Relaxed surfaces of Ni3Ga2Ge (P-6m2)

Miller indices refer to the conventional cell with roughly a = 4.9 Å, c = 4.0 Å. A slab's termination, or an adsorbate's site, needn't be the most stable one. Unless it was free, the lattice is the bulk crystal's, which may come from another functional.

A (0001) slab (8 Ga, 4 Ge and 12 Ni atoms), relaxed in r2SCAN with the first 12 atoms held:
24
Lattice="4.924 0 0 -2.462 4.2643 0 0 0 27.8127" pbc="T T F"
Ga 0 0 10.942
Ni -1.226 2.135 10.942
Ni 1.226 2.135 10.942
Ni 0 4.258 10.942
Ga 2.462 1.421 12.918
Ge 0 2.843 12.918
Ga 0 0 14.894
Ni -1.226 2.135 14.894
Ni 1.226 2.135 14.894
Ni 0 4.258 14.894
Ga 2.462 1.421 16.871
Ge 0 2.843 16.871
Ga 0 0 6.816
Ni -1.23 2.133 7.098
Ni 1.23 2.133 7.098
Ni 0 4.263 7.098
Ga 2.462 1.421 8.984
Ge 0 2.843 8.962
Ni -1.223 2.137 18.827
Ni 1.223 2.137 18.827
Ni 0 4.255 18.827
Ga 0 0 18.927
Ga 2.462 1.421 20.833
Ge 0 2.843 20.867

A (0001) slab (16 Ga, 8 Ge and 24 Ni atoms), relaxed in r2SCAN:
48
Lattice="4.924 0 0 0 8.5286 0 0 0 29.7888" pbc="T T F"
Ge 2.462 7.153 7.032
Ga 0 5.887 7.058
Ga 0 0.037 8.798
Ga 2.462 4.202 8.804
Ni 0 4.244 8.992
Ni 1.25 6.366 9.033
Ni 3.674 6.366 9.033
Ni 2.462 8.526 8.968
Ni 1.233 2.119 9.055
Ni 3.691 2.119 9.055
Ge 0 2.841 10.933
Ge 2.462 7.112 10.949
Ga 2.462 1.381 10.955
Ga 0 5.668 10.96
Ni 1.222 2.125 12.896
Ni 3.702 2.125 12.896
Ni 0 4.252 12.915
Ga 2.462 4.259 12.903
Ni 1.234 6.402 12.925
Ni 3.69 6.402 12.925
Ga 0 8.525 12.913
Ni 2.462 8.512 12.93
Ga 2.462 1.425 14.888
Ge 0 2.822 14.882
Ga 0 5.689 14.901
Ge 2.462 7.087 14.907
Ni 1.228 2.137 16.864
Ni 3.696 2.137 16.864
Ni 0 4.248 16.859
Ga 2.462 4.261 16.875
Ni 1.24 6.39 16.893
Ni 3.684 6.39 16.893
Ga 0 8.524 16.886
Ni 2.462 8.516 16.874
Ga 2.462 1.403 18.829
Ge 0 2.848 18.84
Ga 0 5.646 18.834
Ge 2.462 7.105 18.856
Ni 1.229 6.384 20.734
Ni 3.695 6.384 20.734
Ni 1.212 2.101 20.756
Ni 3.712 2.101 20.756
Ni 0 4.262 20.821
Ni 2.462 8.508 20.797
Ga 2.462 4.301 20.991
Ga 0 8.467 20.985
Ga 2.462 1.623 22.731
Ge 0 2.889 22.757

A (10-10) slab (8 Ga, 4 Ge and 12 Ni atoms), relaxed in r2SCAN with the first 12 atoms held:
24
Lattice="3.9522 0 0 0 4.924 0 0 0 29.6158" pbc="T T F"
Ni 0 0 11.26
Ga 0 2.462 11.254
Ge 1.976 0 12.676
Ni 0 1.226 13.383
Ni 0 3.698 13.383
Ga 1.976 2.462 14.097
Ga 0 0 15.519
Ni 0 2.462 15.525
Ge 1.976 2.462 16.94
Ni 0 1.236 17.648
Ni 0 3.688 17.648
Ga 1.976 0 18.361
Ga 0 0 6.987
Ni 0 2.462 7.016
Ge 1.976 2.462 8.239
Ni 0 1.243 9.133
Ni 0 3.681 9.133
Ga 1.976 0 9.803
Ni 0 0 19.788
Ga 0 2.462 19.771
Ge 1.976 0 21.351
Ni 0 1.26 21.867
Ni 0 3.664 21.867
Ga 1.976 2.462 22.456

A (20-21) slab (12 Ga, 6 Ge and 18 Ni atoms), relaxed in r2SCAN with the first 12 atoms held:
36
Lattice="4.924 0 0 2.462 8.9813 0 0 0 23.988" pbc="T T F"
Ga 4.924 7.346 10.743
Ni 1.226 0.443 11.053
Ni 3.698 0.443 11.053
Ga 2.462 4.932 11.056
Ni 4.924 4.929 11.061
Ge 4.924 2.518 11.368
Ga 2.462 1.843 12.619
Ni 1.226 3.921 12.93
Ni 3.698 3.921 12.93
Ga 2.462 8.41 12.932
Ni 4.924 8.407 12.938
Ge 4.924 5.996 13.245
Ga 4.92 0.401 6.977
Ga 4.923 7.001 7.295
Ni 1.264 2.524 7.422
Ni 3.658 2.524 7.423
Ni 2.461 7.065 7.354
Ge 2.461 4.604 7.465
Ga 4.923 3.915 8.854
Ga 2.461 1.417 9.163
Ni 4.924 1.458 9.179
Ni 3.677 5.941 9.173
Ni 6.17 5.941 9.173
Ge 2.463 8.016 9.523
Ga 2.461 5.308 14.461
Ni 2.463 2.895 14.792
Ga 4.925 2.976 14.82
Ni 3.693 7.389 14.836
Ni 6.157 7.389 14.836
Ge 2.464 0.463 15.179
Ga 2.464 8.763 16.477
Ni 1.184 1.898 16.571
Ni 3.743 1.898 16.571
Ni 2.464 6.17 16.646
Ga 4.926 6.282 16.664
Ge 2.466 3.883 17.01

A (30-31) slab (16 Ga, 8 Ge and 24 Ni atoms), relaxed in r2SCAN with the first 18 atoms held:
48
Lattice="4.924 0 0 2.462 12.6001 0 0 0 24.0117" pbc="T T F"
Ga 4.924 0.897 10.334
Ni 1.236 2.998 10.331
Ni 3.688 2.998 10.331
Ge 2.462 5.097 10.334
Ni 2.462 11.155 11.008
Ga 4.924 11.157 11.003
Ga 4.924 4.616 11.671
Ni 3.688 6.717 11.669
Ni 6.16 6.717 11.669
Ge 2.462 8.816 11.671
Ga 2.462 2.276 12.34
Ni 4.924 2.274 12.346
Ga 4.924 8.335 13.009
Ni 3.688 10.436 13.006
Ni 6.16 10.436 13.006
Ge 2.462 12.535 13.009
Ga 2.462 5.995 13.678
Ni 4.924 5.993 13.683
Ga 2.461 12.531 6.992
Ni 4.922 12.539 7.041
Ge 4.925 10.256 7.524
Ga 2.457 6.092 7.631
Ni 3.726 8.22 7.775
Ni 6.121 8.22 7.776
Ga 4.923 3.779 8.315
Ni 2.46 3.862 8.337
Ge 2.461 1.484 8.808
Ga 2.461 9.831 8.977
Ni 3.712 11.893 9.019
Ni 6.136 11.894 9.019
Ni 2.463 7.449 9.666
Ga 4.924 7.395 9.664
Ga 4.924 12.022 14.329
Ni 1.234 1.546 14.362
Ni 3.691 1.547 14.364
Ge 4.925 3.636 14.419
Ni 4.925 9.681 14.995
Ga 2.462 9.785 15.017
Ni 1.265 5.26 15.642
Ni 3.659 5.26 15.641
Ga 2.462 3.16 15.748
Ge 4.925 7.311 15.818
Ni 2.463 0.64 16.337
Ga 4.925 0.747 16.345
Ga 2.463 6.95 16.874
Ni 3.656 9.026 16.917
Ni 6.193 9.026 16.918
Ge 4.927 11.043 17.04
